Relaxed structures from a DFT study of an S vacancy near the interface of amorphous Al2O3 on monolayer MoS2

They can include metastable forms and reference structures, such as a clean host or a free molecule. Learned potentials proposed many of the starting structures, and made any amorphous part.

A periodic cell (Al60H8Mo16O94S31), relaxed in HSE06+D3(BJ):
209
Lattice="12.6898 0 0 0 10.9897 0 0 0 19.6064" pbc="T T T"
S 0.382 1.747 1.623
S 3.599 1.723 1.558
S 6.782 1.728 1.562
S 9.935 1.751 1.587
S 1.989 4.475 1.575
S 5.186 4.475 1.553
S 8.393 4.541 1.589
S 11.485 4.542 1.586
S 0.344 7.228 1.573
S 3.601 7.214 1.554
S 6.843 7.228 1.595
S 2 9.948 1.591
S 8.387 9.907 1.6
S 11.459 9.909 1.609
S 5.21 9.953 1.58
Mo 2.005 0.82 3.097
Mo 5.188 0.813 3.098
Mo 8.355 0.807 3.11
Mo 11.504 0.803 3.125
Mo 0.407 3.59 3.131
Mo 3.593 3.559 3.095
Mo 6.773 3.571 3.1
Mo 9.941 3.603 3.131
Mo 1.997 6.31 3.092
Mo 5.19 6.297 3.099
Mo 11.476 6.342 3.142
Mo 0.377 9.034 3.119
Mo 3.609 9.034 3.101
Mo 6.798 9.041 3.137
Mo 8.394 6.332 3.158
Mo 9.929 9.015 3.18
S 0.416 1.735 4.648
S 3.598 1.725 4.623
S 6.766 1.736 4.639
S 9.929 1.744 4.641
S 2.014 4.492 4.64
S 5.179 4.468 4.632
S 3.594 7.206 4.635
S 1.998 9.952 4.595
S 5.183 9.972 4.644
S 8.339 4.5 4.67
S 11.528 4.536 4.661
S 0.404 7.201 4.655
S 6.775 7.196 4.669
S 9.94 7.223 4.696
S 8.371 9.978 4.689
S 11.501 9.967 4.682
H 1.991 10.621 6.595
H 8.341 6.973 6.788
H 9.061 1.969 7.075
H 3.22 2.312 7.332
O 11.395 3.497 7.334
O 2.254 2.614 7.37
O 2.28 10.882 7.478
O 11.662 6.558 7.7
O 8.522 6.88 7.73
O 10.568 9.122 7.668
O 12.355 0.627 7.84
O 4.728 2.028 7.788
O 9.464 1.633 7.876
O 0.759 8.875 7.869
O 6.634 4.557 8.016
O 3.854 4.776 8.12
Al 12.018 4.87 8.129
O 1.082 5.325 8.068
Al 1.345 1.297 8.239
Al 11.261 2.019 8.179
Al 10.245 7.53 8.196
Al 12.009 9.857 8.23
Al 0.775 7.124 8.308
O 2.733 7.559 8.326
Al 5.25 3.595 8.414
O 4.559 9.885 8.435
Al 2.203 4.037 8.485
Al 2.515 9.357 8.483
Al 7.121 6.066 8.619
O 5.615 7.127 8.595
Al 5.165 0.602 8.703
Al 3.96 6.401 8.779
O 6.834 1.068 9.133
O 0.506 2.752 9.21
Al 8.554 1.392 9.405
Al 5.524 8.72 9.378
O 2.36 1.091 9.677
O 10.879 1.918 9.935
O 11.581 4.814 9.857
O 10.113 7.201 9.899
O 0.242 7.297 10.008
O 12.035 9.897 10.013
O 9.369 0.028 10.166
O 5.262 3.377 10.203
O 2.635 3.743 10.166
O 6.886 9.343 10.246
O 2.165 9.64 10.245
O 7.604 6.184 10.317
O 4.865 0.532 10.509
O 3.707 6.148 10.533
O 8.034 2.566 10.634
Al 1.619 2.37 10.659
Al 11.793 3.261 10.68
Al 11.229 0.281 10.811
Al 11.536 6.387 10.751
Al 6.219 1.915 10.859
O 4.65 8.559 10.895
Al 0.585 8.832 10.908
Al 3.134 0.131 10.954
Al 4.002 4.438 11.113
Al 8.237 10.091 11.084
Al 8.946 7.132 11.317
O 0.154 0.936 11.387
Al 3.425 7.547 11.638
Al 5.638 9.951 11.738
O 0.505 3.244 11.837
Al 6.848 5.603 11.788
O 9.176 8.824 11.835
O 7.069 0.173 11.987
O 10.569 3.523 12.023
O 2.617 1.659 12.148
Al 8.854 3.117 12.06
O 10.25 6.219 12.099
O 1.766 7.919 12.132
O 12.574 5.692 12.245
O 5.328 4.959 12.287
O 12.063 8.413 12.313
O 3.917 10.342 12.422
O 10.651 10.825 12.491
O 5.893 2.275 12.616
O 2.882 4.374 12.64
O 7.721 4.309 12.672
O 7.754 6.786 12.735
Al 0.76 1.542 12.913
Al 10.561 9.109 13.012
Al 1.011 4.428 13.093
Al 10.961 4.929 13.082
Al 0.465 7.158 13.122
O 8.841 1.796 13.192
O 6.22 9.023 13.172
O 4.017 7.131 13.317
Al 7.103 1.246 13.603
Al 3.207 2.706 13.615
Al 10.336 1.045 13.698
Al 6.099 3.807 13.677
O 1.419 0.035 13.784
Al 3.153 10.834 13.865
Al 3.395 5.59 14.004
O 12.011 1.548 14.079
O 1.482 2.855 14.133
Al 8.129 5.712 14.09
O 1.565 5.877 14.128
Al 4.919 8.408 14.147
O 12.193 4.344 14.299
O 9.655 4.786 14.294
O 9.478 8.649 14.448
O 4.352 3.876 14.47
O 3.747 1.297 14.653
O 12.097 7.146 14.651
Al 7.499 9.144 14.734
O 6.894 2.611 14.806
O 6.575 5.241 14.79
O 6.963 10.903 14.78
O 3.672 9.504 14.919
O 11.724 9.751 14.902
Al 0.271 10.946 15.095
O 9.79 0.428 15.2
Al 12.6 2.829 15.377
O 6.039 8.245 15.473
Al 0.067 5.64 15.649
O 8.492 6.557 15.692
Al 10.152 7.122 15.729
O 3.651 5.852 15.798
Al 9.927 4.344 16.017
Al 12.549 8.376 15.974
Al 10.045 9.792 15.999
O 10.813 2.814 16.217
Al 4.447 4.327 16.228
O 1.161 9.624 16.181
O 0.514 1.292 16.251
Al 4.099 1.435 16.399
O 11.024 5.667 16.382
O 8.259 9.622 16.4
O 0.69 4.113 16.464
Al 2.89 9.527 16.492
Al 7.086 0.019 16.616
Al 7.044 2.75 16.566
Al 7.117 5.504 16.569
O 0.978 7.001 16.594
Al 9.866 1.389 16.664
O 10.906 8.342 16.747
O 3.379 3.014 16.806
O 8.356 4.127 16.763
O 5.754 1.31 16.863
O 5.931 4.083 17.032
O 8.177 1.436 17.122
Al 2.649 6.612 17.087
O 3.021 0.2 17.191
Al 5.59 8.073 17.16
O 3.652 8.136 17.293
O 10.582 10.98 17.463
Al 1.991 3.825 17.595
O 6.343 6.647 17.643
Al 1.376 0.792 17.673
O 5.971 9.776 17.672
H 11.352 10.847 18.04
O 2.627 5.294 18.187
H 5.481 10.204 18.377
O 1.556 2.368 18.549
O 0.348 10.839 18.675
H 0.627 10.1 19.209
H 1.031 2.376 19.365

A periodic cell (Al60H8Mo16O94S31, charge -1, net moment 1 μB), relaxed in HSE06+D3(BJ):
209
Lattice="12.6898 0 0 0 10.9897 0 0 0 19.6064" pbc="T T T"
S 0.48 1.755 1.638
S 3.699 1.752 1.559
S 6.885 1.756 1.569
S 10.036 1.753 1.605
S 2.09 4.497 1.587
S 5.293 4.503 1.559
S 11.589 4.538 1.588
S 8.509 4.561 1.594
S 0.445 7.227 1.595
S 3.706 7.237 1.558
S 6.954 7.255 1.599
S 8.473 9.939 1.605
S 11.537 9.925 1.64
S 2.101 9.977 1.586
S 5.306 9.983 1.578
Mo 2.113 0.839 3.104
Mo 5.286 0.841 3.1
Mo 8.444 0.827 3.125
Mo 11.608 0.814 3.146
Mo 0.511 3.598 3.14
Mo 3.699 3.583 3.099
Mo 6.878 3.598 3.107
Mo 10.046 3.605 3.14
Mo 2.108 6.332 3.105
Mo 5.297 6.325 3.103
Mo 0.493 9.057 3.12
Mo 3.71 9.062 3.098
Mo 6.884 9.073 3.139
Mo 11.599 6.302 3.183
Mo 8.508 6.354 3.164
Mo 9.986 9.079 3.231
S 3.7 1.752 4.627
S 6.859 1.767 4.646
S 2.121 4.512 4.645
S 5.284 4.497 4.633
S 3.705 7.236 4.637
S 2.107 9.974 4.601
S 5.273 10 4.644
S 0.525 1.746 4.658
S 10.031 1.754 4.653
S 8.448 4.516 4.675
S 11.637 4.512 4.684
S 0.534 7.238 4.67
S 6.878 7.227 4.67
S 10.054 7.244 4.708
S 8.425 10.018 4.721
S 11.636 9.985 4.701
H 2.014 10.677 6.602
H 8.339 6.959 6.776
H 8.861 1.598 6.944
H 3.184 2.286 7.344
O 11.374 3.466 7.32
O 2.227 2.608 7.393
O 2.211 10.898 7.522
O 11.646 6.499 7.741
O 8.512 6.874 7.723
O 10.542 9.096 7.722
O 12.281 0.626 7.839
O 9.332 1.536 7.774
O 4.712 2.044 7.809
O 0.713 8.858 7.903
Al 11.091 1.962 8.045
O 6.645 4.564 8.023
O 3.881 4.811 8.071
O 1.071 5.31 8.071
Al 12.014 4.795 8.175
Al 10.232 7.488 8.199
Al 11.976 9.855 8.248
Al 1.258 1.323 8.269
Al 0.721 7.098 8.307
O 2.71 7.566 8.332
Al 5.261 3.609 8.406
Al 2.253 4.078 8.42
O 4.554 9.91 8.421
Al 2.448 9.354 8.485
Al 7.116 6.08 8.612
O 5.611 7.146 8.586
Al 5.171 0.612 8.698
Al 3.959 6.427 8.759
O 6.83 1.087 9.155
O 0.48 2.747 9.254
Al 8.578 1.415 9.413
Al 5.496 8.738 9.363
O 2.271 1.099 9.716
O 10.672 1.914 9.79
O 11.571 4.704 9.896
O 10.102 7.145 9.902
O 0.201 7.266 10.018
O 12.021 9.932 10.046
O 2.689 3.801 10.106
O 5.276 3.412 10.203
O 9.304 10.974 10.171
O 7.58 6.191 10.319
O 6.844 9.346 10.257
O 2.118 9.646 10.251
O 4.832 0.555 10.498
O 3.721 6.169 10.52
Al 1.682 2.492 10.637
O 8.018 2.568 10.65
Al 11.806 3.05 10.671
Al 11.514 6.288 10.737
Al 11.063 0.258 10.785
Al 3.106 0.139 10.938
Al 6.213 1.928 10.851
O 4.603 8.588 10.875
Al 0.537 8.803 10.909
Al 4.026 4.471 11.11
Al 8.189 10.062 11.114
Al 8.942 7.103 11.315
O 12.482 1.19 11.385
Al 3.398 7.559 11.623
Al 5.597 9.962 11.729
O 0.562 3.305 11.825
Al 6.839 5.603 11.79
O 9.158 8.794 11.831
O 7.033 0.171 11.996
O 10.58 3.428 12.044
O 2.56 1.675 12.123
Al 8.844 3.11 12.071
O 10.216 6.142 12.085
O 1.736 7.908 12.122
O 5.318 4.979 12.305
O 12.548 5.695 12.261
O 12.04 8.428 12.336
O 3.879 10.361 12.409
O 10.559 10.808 12.501
O 5.858 2.28 12.611
O 2.883 4.382 12.625
O 7.704 4.303 12.67
O 7.748 6.777 12.742
Al 0.679 1.614 12.867
Al 10.532 9.107 13.034
Al 1.004 4.455 13.101
Al 10.949 4.87 13.07
Al 0.434 7.162 13.126
O 8.792 1.793 13.202
O 6.187 9.023 13.155
O 3.994 7.144 13.298
Al 7.063 1.243 13.603
Al 3.174 2.712 13.61
O 1.342 0.054 13.683
Al 10.297 1.054 13.695
Al 6.072 3.806 13.683
Al 3.082 10.835 13.839
Al 3.393 5.597 13.991
O 11.973 1.557 14.088
O 1.455 2.868 14.13
Al 8.121 5.689 14.085
O 1.559 5.889 14.124
Al 4.888 8.42 14.136
O 12.179 4.344 14.309
O 9.637 4.743 14.29
O 4.322 3.873 14.475
O 9.437 8.641 14.453
O 3.69 1.289 14.635
O 12.073 7.144 14.658
Al 7.472 9.143 14.735
O 6.854 2.604 14.805
O 6.56 5.235 14.783
O 6.928 10.898 14.779
O 3.633 9.514 14.891
O 11.675 9.756 14.879
Al 0.231 10.956 15.041
O 9.758 0.438 15.203
Al 12.575 2.827 15.387
O 6.006 8.257 15.466
Al 0.034 5.639 15.662
O 8.48 6.533 15.688
Al 10.127 7.123 15.734
O 3.646 5.871 15.776
Al 9.896 4.338 16.023
Al 12.525 8.382 15.964
Al 10.015 9.799 16
O 1.145 9.616 16.08
O 0.5 1.277 16.227
O 10.789 2.813 16.235
Al 4.396 4.331 16.244
Al 4.062 1.425 16.382
O 10.994 5.665 16.383
O 8.23 9.621 16.398
O 0.66 4.111 16.476
Al 2.858 9.527 16.471
Al 7.05 0.014 16.619
Al 7.004 2.741 16.566
Al 7.085 5.491 16.561
O 0.952 6.999 16.597
Al 9.834 1.389 16.674
O 10.883 8.349 16.739
O 5.717 1.304 16.847
O 3.34 2.998 16.791
O 8.322 4.114 16.759
O 5.893 4.078 17.022
O 8.14 1.43 17.122
Al 2.63 6.614 17.068
O 2.986 0.193 17.168
Al 5.557 8.071 17.154
O 3.623 8.139 17.268
O 10.555 10.976 17.457
Al 1.964 3.81 17.602
O 6.311 6.643 17.618
Al 1.346 0.786 17.664
O 5.939 9.769 17.671
H 11.317 10.822 18.042
O 2.653 5.274 18.138
O 1.523 2.353 18.542
H 5.535 10.152 18.454
O 0.337 10.743 18.58
H 1.06 2.347 19.401
H 0.577 10.281 19.381

A periodic cell (Al60H8Mo16O94S31, charge -2, net moment 2 μB), relaxed in HSE06+D3(BJ):
209
Lattice="12.6898 0 0 0 10.9897 0 0 0 19.6064" pbc="T T T"
S 0.507 1.783 1.641
S 3.732 1.785 1.554
S 6.921 1.775 1.572
S 10.068 1.762 1.605
S 2.119 4.534 1.577
S 5.334 4.533 1.57
S 8.528 4.581 1.61
S 11.616 4.589 1.601
S 0.478 7.276 1.59
S 3.74 7.269 1.559
S 6.983 7.269 1.616
S 8.523 9.947 1.619
S 11.585 9.936 1.639
S 2.135 10.013 1.583
S 5.338 10.014 1.571
Mo 8.478 0.841 3.129
Mo 11.642 0.832 3.147
Mo 2.148 0.873 3.101
Mo 5.315 0.867 3.096
Mo 0.541 3.631 3.135
Mo 3.73 3.615 3.094
Mo 6.909 3.608 3.118
Mo 10.076 3.609 3.138
Mo 2.138 6.37 3.103
Mo 5.32 6.357 3.115
Mo 0.542 9.093 3.129
Mo 3.741 9.098 3.095
Mo 6.905 9.103 3.138
Mo 8.492 6.346 3.219
Mo 11.65 6.367 3.198
Mo 10.053 9.093 3.243
S 3.733 1.786 4.621
S 6.889 1.776 4.65
S 2.15 4.544 4.635
S 5.311 4.52 4.637
S 3.728 7.273 4.638
S 2.151 10.017 4.605
S 5.301 10.033 4.642
S 0.556 1.778 4.652
S 10.065 1.765 4.655
S 8.484 4.486 4.697
S 11.661 4.533 4.671
S 0.579 7.273 4.681
S 6.873 7.277 4.695
S 10.072 7.258 4.729
S 8.45 10.03 4.716
S 11.679 10.012 4.71
H 2.052 10.696 6.591
H 8.334 6.941 6.769
H 8.845 1.553 6.935
H 3.164 2.283 7.335
O 11.355 3.461 7.338
O 2.211 2.606 7.399
O 2.197 10.896 7.529
O 8.502 6.867 7.72
O 9.31 1.519 7.772
O 4.7 2.047 7.823
O 11.637 6.495 7.755
O 10.52 9.096 7.753
O 12.264 0.622 7.85
O 0.695 8.852 7.915
Al 11.063 1.951 8.034
O 6.644 4.556 8.039
O 3.879 4.812 8.067
O 1.06 5.305 8.079
Al 12.002 4.789 8.177
Al 10.215 7.48 8.195
Al 1.24 1.321 8.27
Al 0.702 7.091 8.304
O 2.7 7.565 8.335
Al 11.96 9.853 8.251
Al 5.256 3.609 8.406
Al 2.253 4.081 8.408
O 4.561 9.915 8.409
Al 2.424 9.349 8.477
Al 7.11 6.077 8.61
O 5.607 7.146 8.579
Al 5.167 0.612 8.695
Al 3.956 6.429 8.749
O 6.822 1.086 9.165
O 0.464 2.736 9.268
Al 5.496 8.742 9.344
Al 8.571 1.414 9.416
O 2.252 1.095 9.72
O 10.65 1.909 9.786
O 11.563 4.699 9.904
O 10.084 7.129 9.903
O 0.189 7.26 10.022
O 2.684 3.798 10.094
O 12.01 9.929 10.055
O 5.273 3.419 10.211
O 2.108 9.639 10.247
O 9.289 10.971 10.181
O 7.557 6.185 10.325
O 6.839 9.343 10.255
O 4.819 0.557 10.498
O 3.719 6.165 10.511
Al 1.678 2.495 10.637
O 8.008 2.563 10.657
Al 11.797 3.037 10.668
Al 11.503 6.282 10.739
Al 11.044 0.251 10.788
O 4.596 8.592 10.85
Al 3.093 0.135 10.932
Al 6.201 1.927 10.856
Al 0.525 8.797 10.908
Al 4.015 4.465 11.105
Al 8.175 10.057 11.12
Al 8.926 7.089 11.315
O 12.446 1.191 11.4
Al 3.39 7.568 11.597
Al 5.583 9.954 11.722
O 0.554 3.299 11.829
Al 6.817 5.591 11.8
O 9.142 8.782 11.833
O 7.016 0.168 11.999
O 10.57 3.423 12.048
O 2.541 1.662 12.125
Al 8.833 3.108 12.077
O 10.209 6.14 12.094
O 1.73 7.909 12.113
O 5.29 4.978 12.331
O 12.543 5.688 12.27
O 12.035 8.417 12.345
O 3.862 10.343 12.396
O 10.543 10.791 12.51
O 5.835 2.28 12.619
O 2.883 4.351 12.607
O 7.687 4.295 12.669
O 7.735 6.768 12.744
Al 0.67 1.611 12.868
Al 10.519 9.086 13.029
Al 1.01 4.448 13.105
Al 10.945 4.863 13.073
Al 0.449 7.151 13.128
O 8.78 1.786 13.204
O 3.999 7.15 13.248
O 6.177 9.018 13.153
Al 7.047 1.242 13.606
Al 3.17 2.708 13.628
O 1.327 0.043 13.683
Al 10.285 1.045 13.696
Al 6.028 3.801 13.723
Al 3.068 10.815 13.826
Al 3.45 5.578 13.949
O 11.96 1.551 14.094
O 1.443 2.858 14.138
Al 8.112 5.674 14.081
O 1.591 5.869 14.113
Al 4.88 8.396 14.133
O 12.177 4.342 14.319
O 9.626 4.727 14.287
O 4.275 3.885 14.524
O 9.442 8.612 14.459
O 3.696 1.262 14.611
O 12.119 7.143 14.668
Al 7.46 9.141 14.733
O 6.833 2.592 14.811
O 6.554 5.23 14.771
O 6.924 10.892 14.781
O 3.622 9.495 14.881
O 11.664 9.755 14.902
Al 0.226 10.946 15.047
O 9.744 0.437 15.205
Al 12.554 2.816 15.392
O 6 8.265 15.467
Al 0.017 5.63 15.67
O 3.739 5.99 15.679
O 8.456 6.513 15.693
Al 10.083 7.131 15.759
Al 9.86 4.338 16.028
Al 12.522 8.368 15.977
Al 10.022 9.803 16.005
O 1.147 9.589 16.066
O 0.495 1.268 16.233
O 10.767 2.815 16.237
Al 4.062 1.393 16.356
Al 4.251 4.406 16.404
O 10.97 5.668 16.371
O 8.233 9.612 16.39
O 0.629 4.102 16.502
Al 7.033 5.467 16.549
Al 2.856 9.522 16.468
Al 7.047 0.003 16.626
Al 6.956 2.732 16.573
O 0.965 6.959 16.629
Al 9.813 1.389 16.678
O 10.878 8.34 16.748
O 5.707 1.281 16.845
O 3.286 2.912 16.753
O 8.281 4.102 16.756
O 5.83 4.068 17.002
Al 2.677 6.629 16.964
O 8.12 1.426 17.122
O 2.978 0.175 17.157
Al 5.554 8.069 17.156
O 3.623 8.147 17.274
O 10.545 10.977 17.455
Al 1.948 3.729 17.574
O 6.277 6.625 17.608
Al 1.342 0.764 17.674
O 5.949 9.755 17.685
O 2.919 5.139 17.845
H 11.321 10.829 18.028
H 5.617 10.1 18.521
O 0.321 10.692 18.535
O 1.499 2.327 18.56
H 1.059 2.312 19.44
H 0.434 10.346 19.419

A periodic cell (Al60H8Mo16O94S31, charge -2), relaxed in HSE06+D3(BJ):
209
Lattice="12.6898 0 0 0 10.9897 0 0 0 19.6064" pbc="T T T"
S 3.822 1.746 1.562
S 7.017 1.745 1.589
S 10.16 1.731 1.641
S 2.208 4.505 1.573
S 5.43 4.508 1.564
S 8.667 4.513 1.587
S 11.675 4.51 1.58
S 0.516 7.226 1.62
S 3.831 7.242 1.56
S 7.129 7.238 1.641
S 2.21 9.975 1.592
S 5.436 9.983 1.585
S 0.596 1.743 1.66
S 8.631 9.932 1.652
S 11.644 9.916 1.678
Mo 2.238 0.837 3.114
Mo 5.406 0.839 3.11
Mo 0.633 3.602 3.137
Mo 3.823 3.586 3.091
Mo 7.007 3.592 3.117
Mo 2.22 6.334 3.101
Mo 5.427 6.324 3.11
Mo 0.609 9.07 3.144
Mo 3.83 9.067 3.1
Mo 8.568 0.824 3.165
Mo 11.733 0.81 3.183
Mo 10.175 3.57 3.179
Mo 8.72 6.271 3.173
Mo 11.619 6.265 3.168
Mo 7.012 9.094 3.158
Mo 10.128 9.103 3.319
S 3.821 1.762 4.63
S 2.244 4.519 4.633
S 5.405 4.501 4.631
S 3.823 7.236 4.633
S 2.236 9.973 4.615
S 10.159 1.736 4.703
S 0.657 1.758 4.668
S 6.97 1.77 4.665
S 8.566 4.493 4.703
S 11.774 4.519 4.691
S 0.616 7.214 4.653
S 7.03 7.219 4.66
S 5.389 9.999 4.656
S 11.782 9.995 4.746
S 10.167 7.244 4.756
S 8.519 10.025 4.758
H 2.047 10.712 6.585
H 8.271 6.999 6.775
H 8.798 1.536 6.936
H 3.146 2.291 7.339
O 11.324 3.472 7.333
O 2.192 2.615 7.398
O 2.171 10.906 7.527
O 8.47 6.89 7.718
O 10.496 9.103 7.745
O 12.236 0.633 7.844
O 9.274 1.527 7.768
O 4.678 2.058 7.823
O 11.612 6.501 7.754
O 0.67 8.86 7.909
Al 11.028 1.957 8.02
O 6.623 4.566 8.039
O 3.858 4.822 8.063
O 1.037 5.312 8.074
Al 11.978 4.794 8.176
Al 10.189 7.487 8.19
Al 11.935 9.863 8.242
Al 1.212 1.333 8.265
Al 0.676 7.099 8.298
O 2.676 7.574 8.329
Al 5.235 3.62 8.406
Al 2.232 4.091 8.403
O 4.538 9.926 8.403
Al 2.395 9.357 8.471
Al 7.085 6.089 8.608
O 5.582 7.156 8.575
Al 5.143 0.622 8.693
Al 3.932 6.44 8.745
O 6.796 1.096 9.166
O 0.439 2.748 9.263
Al 5.471 8.752 9.34
Al 8.546 1.425 9.416
O 2.222 1.104 9.717
O 10.62 1.918 9.776
O 11.537 4.706 9.902
O 10.058 7.137 9.898
O 0.164 7.267 10.017
O 11.984 9.938 10.047
O 2.661 3.808 10.089
O 5.249 3.43 10.21
O 2.081 9.648 10.241
O 9.263 10.979 10.179
O 7.532 6.194 10.324
O 6.812 9.352 10.253
O 4.792 0.566 10.495
O 3.694 6.175 10.507
Al 1.653 2.507 10.632
O 7.982 2.574 10.656
Al 11.769 3.043 10.662
Al 11.478 6.29 10.734
Al 11.017 0.258 10.782
O 4.57 8.602 10.845
Al 3.066 0.144 10.928
Al 6.176 1.936 10.854
Al 0.498 8.805 10.902
Al 3.991 4.475 11.102
Al 8.149 10.065 11.118
Al 8.901 7.097 11.311
O 12.414 1.203 11.394
Al 3.364 7.578 11.593
Al 5.556 9.963 11.718
O 0.528 3.308 11.824
Al 6.791 5.602 11.798
O 9.116 8.791 11.829
O 6.989 0.177 11.996
O 10.544 3.431 12.044
O 2.514 1.671 12.12
Al 8.807 3.118 12.076
O 10.184 6.149 12.089
O 1.703 7.918 12.108
O 5.263 4.989 12.329
O 12.518 5.697 12.265
O 12.009 8.425 12.338
O 3.834 10.351 12.392
O 10.517 10.799 12.505
O 5.809 2.289 12.616
O 2.857 4.36 12.603
O 7.66 4.304 12.668
O 7.71 6.778 12.742
Al 0.643 1.62 12.862
Al 10.494 9.095 13.025
Al 0.984 4.456 13.101
Al 10.919 4.872 13.068
Al 0.423 7.16 13.123
O 6.15 9.028 13.149
O 8.754 1.795 13.201
O 3.972 7.16 13.244
Al 7.021 1.251 13.603
Al 3.143 2.716 13.624
O 1.3 0.052 13.678
Al 10.259 1.054 13.691
Al 6.002 3.81 13.72
Al 3.041 10.823 13.822
Al 3.425 5.587 13.944
O 11.934 1.56 14.09
O 1.417 2.866 14.133
Al 8.086 5.683 14.078
O 1.565 5.878 14.109
Al 4.853 8.406 14.129
O 12.151 4.351 14.314
O 9.6 4.736 14.283
O 4.249 3.893 14.519
O 9.417 8.62 14.454
O 3.67 1.27 14.607
O 12.093 7.153 14.663
Al 7.433 9.15 14.729
O 6.808 2.602 14.808
O 6.528 5.24 14.769
O 6.897 10.901 14.777
O 3.594 9.504 14.879
O 11.638 9.764 14.898
Al 0.2 10.956 15.043
O 9.718 0.445 15.2
Al 12.528 2.825 15.387
O 5.974 8.274 15.463
Al 12.682 5.638 15.664
O 3.713 5.999 15.675
O 8.431 6.522 15.69
Al 10.058 7.14 15.754
Al 9.835 4.347 16.024
Al 12.496 8.377 15.973
Al 9.996 9.811 16
O 1.12 9.6 16.064
O 0.469 1.276 16.23
O 10.741 2.824 16.231
Al 4.035 1.401 16.353
Al 4.226 4.415 16.398
O 10.945 5.677 16.366
O 8.208 9.621 16.386
O 0.603 4.111 16.497
Al 7.008 5.476 16.546
Al 2.829 9.532 16.466
Al 7.021 0.012 16.622
Al 6.931 2.74 16.569
O 0.939 6.968 16.623
Al 9.787 1.397 16.673
O 3.261 2.921 16.747
O 10.853 8.348 16.743
O 5.681 1.29 16.841
O 8.256 4.111 16.752
O 5.805 4.078 16.999
Al 2.651 6.638 16.959
O 8.095 1.435 17.118
O 2.951 0.184 17.154
Al 5.528 8.077 17.153
O 3.597 8.155 17.27
O 10.52 10.986 17.45
Al 1.923 3.737 17.568
O 6.253 6.634 17.605
Al 1.313 0.77 17.672
O 5.924 9.763 17.682
O 2.892 5.148 17.841
H 11.3 10.838 18.017
H 5.611 10.101 18.528
O 0.296 10.695 18.534
O 1.474 2.336 18.554
H 0.36 10.389 19.438
H 1.074 2.313 19.452
